Relaxed structures from a DFT study of B (R-3m)

They can include metastable forms and reference structures, such as a clean host or a free molecule. Learned potentials proposed many of the starting structures, and made any amorphous part.

A crystal (B12), relaxed in rev-vdW-DF2:
{"group": "R-3m", "cell": {"a": 4.895, "c": 12.518}, "sites": [["B", "18h", 0.0604, 0.5302, 0.309], ["B", "18h", 0.0958, 0.5479, 0.5581]]}

A crystal (B12), relaxed in r2SCAN+rVV10:
{"group": "R-3m", "cell": {"a": 4.894, "c": 12.504}, "sites": [["B", "18h", 0.0596, 0.5298, 0.309], ["B", "18h", 0.0962, 0.5481, 0.5581]]}

A crystal (B12), relaxed in optB88-vdW:
{"group": "R-3m", "cell": {"a": 4.905, "c": 12.523}, "sites": [["B", "18h", 0.0594, 0.5297, 0.309], ["B", "18h", 0.0963, 0.5481, 0.5579]]}

A crystal (B12), relaxed in RPBE:
{"group": "R-3m", "cell": {"a": 4.927, "c": 12.623}, "sites": [["B", "18h", 0.06, 0.53, 0.3092], ["B", "18h", 0.0958, 0.5479, 0.5581]]}
